Relaxed structures from a DFT study of interstitial C near the interface of SiO2 on the polar faces of 4H-SiC

They can include metastable forms and reference structures, such as a clean host or a free molecule. Learned potentials proposed many of the starting structures, and made any amorphous part.

A periodic cell (C92H8O63Si120, charge +2), relaxed in r2SCAN:
283
Lattice="11.0972 0 0 -0.4268 11.089 0 -0.8096 0.6209 25.9901" pbc="T T T"
C 4.056 4.631 0.499
C 4.925 1.631 0.645
C 3.167 7.62 0.622
C 7.955 1.035 0.731
C 0.968 5.297 0.723
C 6.155 6.858 0.696
C 8.272 9.021 0.699
C 10.845 0.107 0.758
C 1.88 2.378 0.755
C 10.008 3.046 0.78
C 7.029 3.884 0.774
C 9.179 6.061 0.813
C 0.178 8.284 0.799
C 5.299 9.811 0.781
C 2.312 10.555 0.752
Si 3.62 2.895 1.224
Si 2.75 5.849 1.159
Si 6.59 2.17 1.338
Si 5.734 5.125 1.283
Si 7.85 7.315 1.344
Si 4.874 8.079 1.324
Si 1.892 8.813 1.331
Si 7.029 10.316 1.261
Si 1.454 0.656 1.368
Si 0.6 3.574 1.373
Si 8.733 4.311 1.383
Si -0.229 6.58 1.427
Si 9.978 9.494 1.368
Si 4.028 11.038 1.352
Si 9.628 1.36 1.486
C 2.747 5.838 3.125
C 6.591 2.147 3.233
C 3.615 2.895 3.161
C 5.726 5.106 3.193
C 7.872 7.313 3.234
C 4.875 8.066 3.215
C 1.901 8.799 3.227
C 7.031 10.306 3.191
C 4.031 11.031 3.237
C 1.463 0.664 3.255
C 9.597 1.384 3.328
C 0.613 3.605 3.26
C 8.731 4.351 3.263
C -0.226 6.566 3.287
C 9.996 9.516 3.257
Si 6.167 0.425 3.849
Si 3.18 1.174 3.841
Si 5.306 3.382 3.831
Si 2.334 4.12 3.811
Si 7.434 5.588 3.846
Si 4.446 6.334 3.813
Si 1.492 7.067 3.841
Si 6.589 8.565 3.826
Si 0.205 1.891 3.91
Si 8.294 2.628 3.882
Si 10.44 4.839 3.884
Si 9.578 7.799 3.878
Si 3.603 9.302 3.851
Si 0.616 10.021 3.865
Si 8.723 10.748 3.889
C 5.31 3.376 5.744
C 2.334 4.119 5.737
C 4.452 6.335 5.731
C 1.486 7.068 5.749
C 6.59 8.559 5.739
C 6.168 0.417 5.754
C 3.181 1.168 5.753
C 0.197 1.894 5.796
C 8.294 2.629 5.776
C 10.437 4.845 5.776
C 7.44 5.59 5.752
C 9.582 7.803 5.771
C 3.604 9.299 5.754
C 0.619 10.025 5.769
C 8.723 10.755 5.782
Si 1.48 0.664 6.386
Si 9.578 1.397 6.384
Si 6.583 2.138 6.372
Si 3.608 2.886 6.368
Si 0.631 3.622 6.379
Si 8.724 4.357 6.37
Si 5.729 5.102 6.354
Si 2.757 5.839 6.366
Si -0.224 6.573 6.367
Si 7.866 7.321 6.357
Si 4.881 8.063 6.353
Si 1.904 8.794 6.373
Si 10.01 9.529 6.382
Si 7.013 10.275 6.38
Si 4.034 11.023 6.372
C 1.479 0.666 8.286
C 9.578 1.4 8.279
C 6.582 2.134 8.277
C 3.609 2.88 8.279
C 0.63 3.623 8.281
C 8.728 4.355 8.269
C 5.73 5.102 8.262
C 2.754 5.84 8.275
C -0.224 6.576 8.265
C 7.868 7.324 8.256
C 4.882 8.064 8.259
C 1.903 8.793 8.275
C 10.012 9.534 8.279
C 7.012 10.279 8.282
C 4.034 11.02 8.281
Si 9.157 6.093 8.849
Si 7.872 0.913 8.904
Si 4.878 1.649 8.923
Si 1.909 2.394 8.908
Si 10.02 3.119 8.879
Si 7.009 3.859 8.859
Si 4.023 4.602 8.891
Si 1.052 5.345 8.9
Si 6.156 6.835 8.865
Si 3.184 7.565 8.899
Si 0.196 8.299 8.89
Si 8.298 9.052 8.879
Si 5.306 9.784 8.904
Si 2.332 10.519 8.899
Si -0.66 11.263 8.892
C 9.152 6.093 10.747
C 7.877 0.918 10.824
C 1.912 2.399 10.823
C 10.025 3.114 10.797
C 7.008 3.855 10.757
C 4.016 4.602 10.81
C 1.051 5.342 10.82
C 6.156 6.838 10.772
C 3.188 7.567 10.816
C 0.192 8.292 10.796
C 8.3 9.062 10.788
C 5.308 9.786 10.82
C 2.33 10.519 10.795
C -0.658 11.267 10.792
C 4.877 1.649 10.868
Si 8.726 4.353 11.273
Si 5.729 5.099 11.32
Si 7.87 7.336 11.322
Si 1.482 0.665 11.397
Si 9.594 1.391 11.433
Si 6.597 2.142 11.436
Si 0.63 3.615 11.436
Si 2.759 5.852 11.445
Si -0.241 6.565 11.391
Si 4.888 8.071 11.449
Si 1.899 8.802 11.414
Si 10.02 9.541 11.391
Si 7.011 10.282 11.432
Si 3.601 2.894 11.493
Si 4.018 10.993 11.472
C 8.717 4.371 13.172
C 5.74 5.098 13.223
C 1.49 0.667 13.252
C -0.261 6.544 13.319
C 7.879 7.337 13.254
C 1.88 8.804 13.293
C 10.021 9.54 13.27
C 7.016 10.288 13.332
C 9.607 1.395 13.395
C 6.607 2.15 13.386
C 0.615 3.606 13.374
C 2.774 5.866 13.359
C 4.904 8.068 13.399
C 4.015 10.977 13.4
C 3.603 2.92 13.477
Si 7.44 5.614 13.49
Si 8.328 2.654 13.873
Si 10.396 4.821 13.859
Si 4.509 6.334 13.925
Si 1.446 7.098 13.915
Si 9.602 7.818 13.854
Si 0.626 10.047 13.897
Si 8.735 10.738 13.935
Si 6.145 0.403 13.979
Si 3.167 1.139 13.975
Si 0.255 1.85 13.984
Si 5.357 3.41 13.968
Si 2.279 4.194 14.046
Si 6.62 8.568 13.967
Si 3.546 9.227 14.044
C 9.005 3.52 15.427
H 1.263 7.164 15.36
O 4.807 6.166 15.535
O 9.494 7.905 15.48
O 0.664 10.219 15.538
O 6.057 0.443 15.589
O 2.971 1.013 15.601
O 0.46 1.661 15.617
O 5.633 3.678 15.57
O 1.964 4.498 15.645
O 6.97 8.561 15.588
O 8.741 10.501 15.579
O 3.325 8.939 15.653
C 9.928 4.305 15.783
Si 1.533 0.557 16.235
Si 8.463 8.984 16.151
Si 5.208 4.931 16.524
H -0.557 4.522 16.646
Si 2.411 5.128 17.093
O 2.469 6.742 17.082
Si 3.081 8.251 17.128
Si 6.198 0.739 17.166
H 9.895 0.812 17.305
O 7.426 1.783 17.325
O 3.884 4.522 17.345
O 4.858 1.44 17.748
O 6.272 5.312 17.663
O 8.748 8.942 17.708
O 4.547 8.183 17.784
O 1.206 11.499 17.83
O 9.969 1.575 17.886
O 6.089 10.394 17.857
O 2.078 9.103 18.064
O 1.49 4.58 18.298
Si 8.562 2.151 18.428
O 8.739 3.762 18.554
O 8.936 6.466 18.703
Si 5.574 9.067 18.653
Si 8.384 7.973 18.963
Si 1.465 10.321 18.953
Si 4.529 2.213 19.148
O 6.772 8.061 19.053
O 2.969 2.611 19.256
Si 5.867 5.041 19.264
O 5.477 3.482 19.37
Si 8.69 5.074 19.521
Si 1.856 3.706 19.647
O 0.039 10.017 19.636
H 4.801 5.928 19.717
O 8.093 1.452 19.804
O 4.839 9.57 19.978
O 7.207 5.226 20.148
O 0.489 3.014 20.167
O 2.49 10.665 20.173
O 4.941 1.172 20.299
O 9.046 8.579 20.283
O 9.784 4.881 20.678
Si 4.041 10.771 20.689
Si 10.085 9.692 20.829
O 2.415 4.661 20.855
Si 8.643 1.161 21.3
Si -0.527 3.603 21.308
O 9.234 10.986 21.294
O 9.508 2.472 21.719
O 1.039 6.699 21.746
O -0.227 9.032 22.075
O 7.337 0.923 22.235
Si 1.648 5.253 22.17
O 4.508 10.665 22.231
O 0.419 4.206 22.493
Si 0.192 7.638 22.76
Si 5.608 11.514 23.089
O 9.961 6.8 23.202
O 2.538 5.517 23.493
O 5.209 1.564 23.844
O 1.143 7.913 24.045
O 8.833 4.458 24.094
O 4.098 3.697 24.219
O 9.762 2.029 24.31
O 5.082 5.983 24.31
O 3.937 8.178 24.265
O 6.681 8.236 24.275
O 2.387 10.114 24.33
O 8.699 10.374 24.326
O 6.145 10.638 24.32
O -0.008 11.227 24.328
O 2.607 1.584 24.366
Si 9.586 5.877 24.47
Si 3.678 5.176 24.599
Si 4.06 2.204 24.751
Si 5.322 7.508 24.814
Si 2.443 8.559 24.76
Si 7.313 9.661 24.834
Si 1.492 11.314 24.897
Si 9.626 11.622 24.881
Si 8.794 3.119 25.039
O 7.444 2.133 25.323
O -0.096 5.661 25.283
O 8.546 6.76 25.355
H 0.99 3.012 25.649
H 6.252 4.494 25.669
H -0.652 8.856 25.693
H 4.456 10.441 25.679

A periodic cell (C92H8O63Si120, charge -1, net moment 1 μB), relaxed in r2SCAN:
283
Lattice="11.0972 0 0 -0.4268 11.089 0 -0.8096 0.6209 25.9901" pbc="T T T"
C 4.052 4.615 0.496
C 3.167 7.612 0.62
C 10.841 0.103 0.741
C 7.953 1.026 0.731
C 4.926 1.616 0.65
C 1.88 2.37 0.75
C 0.965 5.286 0.718
C 6.15 6.846 0.691
C 8.267 9.008 0.701
C 2.312 10.549 0.748
C 10.007 3.035 0.77
C 7.027 3.876 0.768
C 9.18 6.053 0.805
C 0.179 8.277 0.792
C 5.295 9.802 0.779
Si 3.62 2.883 1.226
Si 2.748 5.839 1.157
Si 6.59 2.161 1.341
Si 5.73 5.114 1.281
Si 7.846 7.305 1.343
Si 4.872 8.071 1.323
Si 1.892 8.807 1.329
Si 7.027 10.306 1.26
Si 1.449 0.649 1.361
Si 0.597 3.566 1.371
Si 8.734 4.303 1.375
Si -0.23 6.574 1.423
Si 9.976 9.49 1.359
Si 4.027 11.029 1.356
Si 9.628 1.352 1.481
C 2.747 5.835 3.119
C 1.463 0.663 3.246
C 6.592 2.146 3.23
C 3.615 2.891 3.156
C 5.725 5.103 3.186
C 7.872 7.309 3.227
C 4.876 8.063 3.21
C 1.902 8.797 3.22
C 9.996 9.516 3.246
C 7.03 10.305 3.186
C 4.031 11.028 3.235
C 9.598 1.383 3.32
C 0.613 3.602 3.253
C 8.732 4.349 3.253
C -0.224 6.565 3.279
Si 3.18 1.172 3.844
Si 5.307 3.381 3.835
Si 2.334 4.119 3.813
Si 7.435 5.587 3.848
Si 4.447 6.332 3.816
Si 1.492 7.066 3.842
Si 6.591 8.564 3.829
Si 6.168 0.425 3.854
Si 0.205 1.89 3.911
Si 8.296 2.628 3.884
Si 10.441 4.838 3.885
Si 9.579 7.799 3.877
Si 3.604 9.3 3.854
Si 0.616 10.021 3.865
Si 8.724 10.748 3.889
C 6.17 0.423 5.749
C 3.183 1.173 5.745
C 5.312 3.382 5.737
C 2.337 4.124 5.729
C 7.442 5.595 5.744
C 4.455 6.34 5.723
C 1.488 7.072 5.74
C 6.593 8.564 5.732
C 3.607 9.304 5.748
C 0.199 1.898 5.787
C 8.297 2.635 5.768
C 10.439 4.85 5.767
C 9.584 7.808 5.761
C 0.622 10.03 5.758
C 8.725 10.761 5.773
Si 1.482 0.669 6.389
Si 9.58 1.404 6.391
Si 6.586 2.146 6.382
Si 3.611 2.893 6.375
Si 0.632 3.628 6.385
Si 8.726 4.364 6.38
Si 5.733 5.108 6.365
Si 2.76 5.845 6.373
Si -0.223 6.579 6.373
Si 7.869 7.326 6.365
Si 4.885 8.068 6.361
Si 1.906 8.799 6.377
Si 10.012 9.535 6.386
Si 7.016 10.282 6.387
Si 4.037 11.029 6.379
C 7.871 7.336 8.246
C 1.484 0.677 8.273
C 9.581 1.414 8.269
C 6.587 2.148 8.27
C 3.615 2.892 8.269
C 0.633 3.634 8.27
C 8.731 4.369 8.259
C 5.735 5.114 8.253
C 2.759 5.851 8.265
C -0.223 6.588 8.254
C 4.887 8.075 8.252
C 1.908 8.805 8.264
C 10.015 9.546 8.265
C 7.016 10.292 8.273
C 4.038 11.032 8.273
Si 7.876 0.929 8.916
Si 4.887 1.664 8.936
Si 1.914 2.406 8.911
Si 10.02 3.136 8.897
Si 7.016 3.875 8.881
Si 4.031 4.615 8.904
Si 1.054 5.359 8.906
Si 9.158 6.104 8.868
Si 6.163 6.845 8.883
Si 3.19 7.577 8.905
Si 0.199 8.312 8.893
Si 8.301 9.063 8.889
Si 5.311 9.796 8.912
Si 2.336 10.532 8.903
Si -0.658 11.277 8.896
C 9.155 6.111 10.739
C 7.884 0.94 10.815
C 1.919 2.415 10.802
C 10.025 3.141 10.786
C 7.014 3.877 10.754
C 4.029 4.62 10.799
C 1.055 5.362 10.804
C 6.162 6.855 10.768
C 3.194 7.586 10.807
C 0.199 8.312 10.779
C 8.303 9.078 10.771
C 5.313 9.803 10.812
C 2.337 10.537 10.786
C -0.654 11.288 10.776
C 4.89 1.667 10.862
Si 8.723 4.382 11.345
Si 1.484 0.686 11.397
Si 9.599 1.425 11.449
Si 0.633 3.633 11.438
Si 5.748 5.119 11.372
Si 2.764 5.863 11.44
Si -0.245 6.584 11.401
Si 7.876 7.347 11.368
Si 1.903 8.819 11.415
Si 10.021 9.561 11.385
Si 7.022 10.303 11.432
Si 6.615 2.174 11.468
Si 3.607 2.913 11.493
Si 4.9 8.084 11.457
Si 4.027 11.014 11.478
C 1.494 0.69 13.242
C 8.712 4.398 13.171
C 5.757 5.125 13.218
C 7.884 7.361 13.224
C 10.028 9.566 13.249
C 0.634 3.632 13.335
C 2.775 5.887 13.336
C -0.258 6.573 13.295
C 1.887 8.826 13.287
C 7.018 10.318 13.316
C 9.618 1.426 13.37
C 6.632 2.182 13.388
C 4.913 8.088 13.394
C 4.023 10.998 13.396
C 3.607 2.934 13.453
Si 7.466 5.634 13.82
Si 9.588 7.838 13.839
Si 5.367 3.443 13.948
Si 10.386 4.839 13.879
Si 4.522 6.335 13.906
Si 1.438 7.112 13.895
Si 0.623 10.071 13.885
Si 8.744 10.779 13.909
Si 6.161 0.45 13.975
Si 3.168 1.159 13.97
Si 0.25 1.891 13.973
Si 8.386 2.738 13.986
Si 2.28 4.21 14.022
Si 6.653 8.583 13.951
Si 3.557 9.244 14.042
H 7.476 5.659 15.296
H 1.28 7.173 15.341
O 4.748 6.193 15.529
O 9.512 7.963 15.466
O 0.659 10.237 15.526
O 8.733 10.538 15.537
O 6.043 0.48 15.582
O 2.961 1.019 15.594
O 0.476 1.694 15.6
O 5.544 3.676 15.569
C 9.895 4.252 15.565
O 2.006 4.511 15.627
O 6.98 8.597 15.578
C 9.047 3.258 15.733
O 3.327 8.955 15.654
Si 8.475 9.039 16.136
Si 1.507 0.579 16.228
Si 5.186 4.958 16.502
Si 2.394 5.147 17.084
O 2.439 6.767 17.094
Si 3.08 8.265 17.129
Si 6.207 0.767 17.168
O 7.277 1.929 17.358
Si 8.762 2.577 17.439
O 3.877 4.579 17.371
O 6.26 5.335 17.636
O 8.762 9.006 17.695
O 1.638 0.429 17.823
O 4.828 1.358 17.802
O 4.542 8.193 17.8
O 6.101 10.384 17.765
O 9.818 1.477 17.919
O 2.082 9.124 18.072
O 1.498 4.589 18.307
O 8.761 3.915 18.367
Si 5.598 9.107 18.616
H 9.319 1.013 18.691
O 8.984 6.586 18.744
Si 1.474 10.355 18.948
Si 8.404 8.081 18.973
O 6.789 8.11 19.054
Si 4.542 2.212 19.154
O 2.971 2.582 19.216
Si 5.893 5.046 19.232
O 5.456 3.502 19.36
Si 8.728 5.124 19.415
Si 1.849 3.658 19.607
O 8.232 0.746 19.735
H 4.854 5.943 19.732
O 0.066 10.067 19.676
O 4.864 9.637 19.935
O 0.494 2.938 20.11
O 7.252 5.226 20.084
O 2.511 10.693 20.168
O 9.036 8.7 20.31
O 4.923 1.239 20.381
O 9.818 4.854 20.572
Si 4.062 10.806 20.676
O 2.411 4.553 20.869
Si -0.96 9.733 20.891
Si 8.664 0.979 21.207
Si -0.592 3.515 21.187
O 9.395 2.432 21.556
O 9.432 10.981 21.619
O 1.061 6.59 21.757
O -0.121 8.949 22.045
Si 1.6 5.113 22.159
O 4.519 10.636 22.226
O 7.385 0.871 22.282
O 0.341 4.098 22.432
Si 0.235 7.564 22.741
Si 5.639 11.478 23.067
O 9.978 6.769 23.198
O 2.474 5.353 23.514
O 5.219 1.506 23.856
O 1.181 7.834 24.043
O 8.805 4.455 24.101
O 9.746 2.021 24.283
O 4.185 3.674 24.254
O 5.034 5.986 24.289
O 3.945 8.201 24.267
O 6.687 8.201 24.282
O 2.354 10.095 24.321
O 6.128 10.595 24.333
O -0.009 11.233 24.329
O 2.62 1.579 24.371
O 8.702 10.341 24.352
Si 9.587 5.858 24.461
Si 3.66 5.131 24.593
Si 4.088 2.172 24.752
Si 5.311 7.498 24.809
Si 2.441 8.544 24.755
Si 7.307 9.638 24.835
Si 1.489 11.312 24.892
Si 9.614 11.615 24.852
Si 8.785 3.104 25.024
O 7.437 2.121 25.324
O -0.1 5.629 25.283
O 8.566 6.764 25.351
H 0.99 3.007 25.644
H 6.245 4.481 25.663
H -0.651 8.852 25.686
H 4.457 10.435 25.677

A periodic cell (C92H8O63Si120, charge -2), relaxed in r2SCAN:
283
Lattice="11.0972 0 0 -0.4268 11.089 0 -0.8096 0.6209 25.9901" pbc="T T T"
C 4.049 4.612 0.496
C 4.925 1.613 0.647
C 3.163 7.608 0.62
C 10.839 0.098 0.738
C 7.951 1.023 0.729
C 1.877 2.366 0.748
C 0.962 5.282 0.716
C 6.146 6.842 0.69
C 8.264 9.005 0.698
C 2.31 10.544 0.748
C 10.005 3.032 0.768
C 7.024 3.872 0.766
C 9.177 6.05 0.801
C 0.176 8.273 0.79
C 5.292 9.798 0.776
Si 3.618 2.878 1.226
Si 2.745 5.835 1.16
Si 6.587 2.158 1.342
Si 5.726 5.11 1.283
Si 7.843 7.302 1.342
Si 4.869 8.067 1.324
Si 1.888 8.803 1.331
Si 7.024 10.303 1.259
Si 1.446 0.644 1.362
Si 0.595 3.561 1.372
Si 8.731 4.3 1.374
Si -0.233 6.57 1.423
Si 9.973 9.487 1.359
Si 4.024 11.025 1.356
Si 9.626 1.348 1.48
C 2.743 5.83 3.117
C 1.46 0.658 3.244
C 6.588 2.141 3.228
C 3.612 2.886 3.155
C 8.729 4.345 3.249
C 5.721 5.098 3.185
C 7.868 7.304 3.224
C 4.872 8.059 3.208
C 1.899 8.793 3.22
C 9.993 9.511 3.244
C 7.026 10.3 3.182
C 4.027 11.023 3.234
C 9.595 1.377 3.316
C 0.61 3.597 3.251
C -0.227 6.56 3.277
Si 3.177 1.168 3.848
Si 5.302 3.376 3.838
Si 2.332 4.114 3.816
Si 7.431 5.582 3.849
Si 4.442 6.328 3.819
Si 1.49 7.061 3.845
Si 6.586 8.559 3.831
Si 6.165 0.419 3.856
Si 0.202 1.885 3.912
Si 8.292 2.623 3.883
Si 10.438 4.833 3.885
Si 9.575 7.794 3.878
Si 3.601 9.295 3.858
Si 0.612 10.017 3.869
Si 8.72 10.742 3.889
C 6.165 0.415 5.746
C 3.179 1.169 5.747
C 5.306 3.377 5.737
C 2.334 4.12 5.727
C 7.437 5.589 5.739
C 4.449 6.336 5.722
C 1.487 7.067 5.74
C 6.587 8.558 5.728
C 3.604 9.298 5.748
C 0.195 1.893 5.784
C 8.291 2.628 5.762
C 10.436 4.844 5.762
C 9.579 7.801 5.758
C 0.618 10.026 5.76
C 8.719 10.753 5.767
Si 1.478 0.666 6.398
Si 9.574 1.396 6.389
Si 6.58 2.138 6.382
Si 3.606 2.89 6.387
Si 0.631 3.624 6.386
Si 8.722 4.356 6.379
Si 5.726 5.105 6.367
Si 2.757 5.839 6.383
Si -0.225 6.573 6.375
Si 7.862 7.32 6.367
Si 4.881 8.062 6.37
Si 1.904 8.794 6.384
Si 10.006 9.528 6.39
Si 7.011 10.274 6.391
Si 4.032 11.023 6.386
C 8.726 4.359 8.249
C 5.728 5.112 8.248
C -0.222 6.582 8.247
C 7.863 7.329 8.24
C 1.48 0.676 8.278
C 9.574 1.401 8.256
C 6.577 2.136 8.26
C 3.607 2.891 8.28
C 0.634 3.631 8.26
C 2.757 5.844 8.275
C 4.884 8.065 8.258
C 1.906 8.801 8.266
C 10.009 9.539 8.262
C 7.01 10.281 8.272
C 4.031 11.024 8.275
Si 7.868 0.921 8.915
Si 4.876 1.656 8.943
Si 1.903 2.409 8.934
Si 10.026 3.121 8.881
Si 7 3.865 8.868
Si 4.033 4.612 8.929
Si 1.05 5.35 8.918
Si 9.156 6.103 8.858
Si 6.162 6.835 8.898
Si 3.185 7.57 8.919
Si 0.196 8.308 8.894
Si 8.296 9.052 8.899
Si 5.305 9.788 8.921
Si 2.329 10.529 8.915
Si -0.662 11.27 8.899
C 10.035 3.114 10.745
C 6.993 3.859 10.721
C 9.155 6.105 10.71
C 7.872 0.926 10.804
C 1.9 2.427 10.833
C 4.042 4.62 10.829
C 1.051 5.354 10.812
C 6.165 6.842 10.786
C 3.19 7.579 10.818
C 0.196 8.31 10.767
C 8.298 9.059 10.779
C 5.304 9.792 10.816
C 2.325 10.537 10.796
C -0.659 11.279 10.769
C 4.871 1.658 10.856
Si 8.721 4.351 11.251
Si 1.468 0.691 11.419
Si 9.59 1.41 11.442
Si 5.778 5.108 11.423
Si -0.251 6.582 11.398
Si 7.884 7.318 11.397
Si 1.893 8.815 11.423
Si 10.019 9.555 11.386
Si 7.016 10.289 11.437
Si 6.599 2.16 11.462
Si 3.597 2.911 11.515
Si 0.594 3.643 11.49
Si 2.761 5.854 11.463
Si 4.899 8.072 11.473
Si 4.016 11.009 11.487
C 8.71 4.319 13.001
C 10.028 9.568 13.243
C 1.467 0.71 13.263
C 9.598 1.396 13.34
C 5.82 5.112 13.293
C -0.268 6.581 13.259
C 7.91 7.323 13.263
C 1.878 8.823 13.295
C 7.009 10.292 13.316
C 6.609 2.158 13.354
C 0.557 3.671 13.43
C 2.778 5.879 13.358
C 4.917 8.072 13.409
C 4.009 10.989 13.402
C 3.589 2.936 13.467
Si 9.609 7.844 13.839
Si 8.396 2.732 13.945
Si 10.213 4.877 13.939
Si 7.656 5.54 13.912
Si 4.546 6.315 13.928
Si 1.416 7.099 13.887
Si 0.614 10.081 13.891
Si 8.735 10.775 13.888
Si 6.156 0.446 13.967
Si 3.15 1.161 13.977
Si 0.181 1.92 14.019
Si 5.373 3.424 13.962
Si 6.668 8.552 13.963
Si 3.552 9.235 14.041
Si 2.246 4.213 14.053
H 1.255 7.155 15.337
C 8.919 4.978 15.376
C 8.878 3.438 15.529
O 9.553 8.008 15.468
O 0.653 10.237 15.536
O 8.727 10.56 15.52
O 6.05 0.498 15.577
O 2.957 1.015 15.604
O 0.468 1.698 15.629
O 5.496 3.649 15.592
O 4.759 6.193 15.559
O 7.003 8.589 15.593
O 2.01 4.516 15.667
O 3.319 8.957 15.656
Si 8.497 9.066 16.128
Si 1.499 0.583 16.233
H 9.031 5.538 16.297
Si 5.182 4.941 16.515
Si 2.403 5.161 17.11
O 2.444 6.781 17.116
Si 3.086 8.278 17.132
Si 6.248 0.82 17.154
Si 8.761 2.738 17.197
O 7.302 1.984 17.346
O 3.884 4.6 17.418
O 6.279 5.324 17.626
O 9.815 1.638 17.743
O 8.788 9.057 17.692
O 1.636 0.436 17.833
O 4.86 1.39 17.808
O 4.552 8.226 17.795
O 6.12 10.426 17.758
O 2.09 9.133 18.085
O 8.807 4.024 18.237
O 1.502 4.604 18.333
H 9.355 1.181 18.509
Si 5.617 9.146 18.594
O 9.025 6.647 18.739
O 6.805 8.14 19.03
Si 8.421 8.131 18.963
Si 1.484 10.367 18.952
Si 4.57 2.233 19.159
O 2.994 2.594 19.227
Si 5.933 5.059 19.226
Si 8.772 5.156 19.349
O 5.471 3.527 19.399
Si 1.865 3.659 19.616
O 8.269 0.776 19.707
H 4.914 5.976 19.734
O 0.083 10.079 19.696
O 4.889 9.66 19.927
O 0.522 2.919 20.129
O 7.307 5.238 20.053
O 2.526 10.705 20.171
O 9.026 8.747 20.317
O 4.938 1.256 20.391
O 9.862 4.86 20.507
Si 4.08 10.821 20.668
O 2.417 4.562 20.882
Si -0.96 9.765 20.897
Si 8.674 1.007 21.179
Si -0.585 3.528 21.165
O 9.392 2.465 21.557
O 9.446 11.019 21.63
O 1.065 6.61 21.759
O -0.138 8.964 22.058
Si 1.595 5.128 22.158
O 4.529 10.642 22.222
O 7.394 0.886 22.27
O 0.328 4.125 22.424
Si 0.226 7.576 22.739
Si 5.652 11.49 23.054
O 9.974 6.768 23.194
O 2.465 5.365 23.52
O 5.224 1.513 23.852
O 1.167 7.841 24.049
O 8.801 4.453 24.102
O 4.17 3.673 24.249
O 9.746 2.019 24.282
O 5.031 5.982 24.29
O 3.936 8.192 24.267
O 6.678 8.202 24.281
O 2.356 10.092 24.323
O 6.136 10.604 24.323
O -0.008 11.231 24.328
O 2.622 1.573 24.368
O 8.705 10.333 24.351
Si 9.586 5.856 24.458
Si 3.653 5.131 24.593
Si 4.09 2.17 24.748
Si 5.306 7.494 24.81
Si 2.434 8.54 24.757
Si 7.305 9.639 24.831
Si 9.614 11.611 24.848
Si 1.49 11.308 24.892
Si 8.784 3.101 25.022
O 7.436 2.12 25.322
O -0.103 5.627 25.281
O 8.564 6.763 25.347
H 0.988 3.002 25.643
H 6.24 4.477 25.661
H -0.652 8.848 25.685
H 4.454 10.431 25.673
